Relaxed point defects in CdAu2Mg3 (P-3m1)

Each is one defect in a periodic cell, named by the atoms that it adds and removes. Nearby atoms may have rearranged, and its site needn't be the most stable one. Unless it was free, the lattice is the bulk crystal's, which may come from another functional.

One Mg vacancy (Au16Cd8Mg23), relaxed in r2SCAN:
47
Lattice="4.6987 8.1384 0 4.6987 -8.1384 0 0 -16.2768 -11.6303" pbc="T T T"
Cd 4.699 -16.277 -11.585
Mg 4.699 -10.851 -10.537
Mg 4.699 -18.965 -10.338
Mg 2.371 -14.933 -10.338
Mg 7.027 -14.933 -10.338
Au 4.699 -21.702 -10.116
Au 2.322 -17.649 -9.956
Au 7.075 -17.649 -9.956
Au 4.699 -13.532 -9.956
Mg 2.277 -12.249 -8.752
Mg 7.12 -12.249 -8.752
Mg 4.699 -8.055 -8.752
Mg 4.699 -16.277 -8.661
Au 4.699 -10.851 -7.708
Au 2.328 -6.794 -7.445
Au 7.07 -6.794 -7.445
Au 4.699 -2.688 -7.445
Mg 4.699 -13.493 -7.001
Mg 2.411 -9.53 -7.001
Mg 6.986 -9.53 -7.001
Cd 4.699 -7.685 -5.953
Cd 2.742 -4.296 -5.953
Cd 6.655 -4.296 -5.953
Cd 4.699 0 -5.783
Mg 4.699 -10.851 -4.891
Mg 2.309 -6.805 -4.472
Mg 7.088 -6.805 -4.472
Mg 4.699 -2.666 -4.472
Au 4.699 -13.512 -4.16
Au 2.394 -9.521 -4.16
Au 7.003 -9.521 -4.16
Au 4.699 -5.426 -4.141
Mg 4.699 -8.2 -2.983
Mg 2.296 -4.039 -2.983
Mg 7.101 -4.039 -2.983
Mg 4.699 0 -2.849
Au 4.699 5.426 -1.754
Au 4.699 -2.694 -1.606
Au 2.366 1.347 -1.606
Au 7.032 1.347 -1.606
Mg 4.699 -5.426 -1.377
Mg 2.337 -1.364 -1.226
Mg 7.061 -1.364 -1.226
Mg 4.699 2.727 -1.226
Cd 4.699 -8.075 -0.042
Cd 2.404 -4.101 -0.042
Cd 6.993 -4.101 -0.042
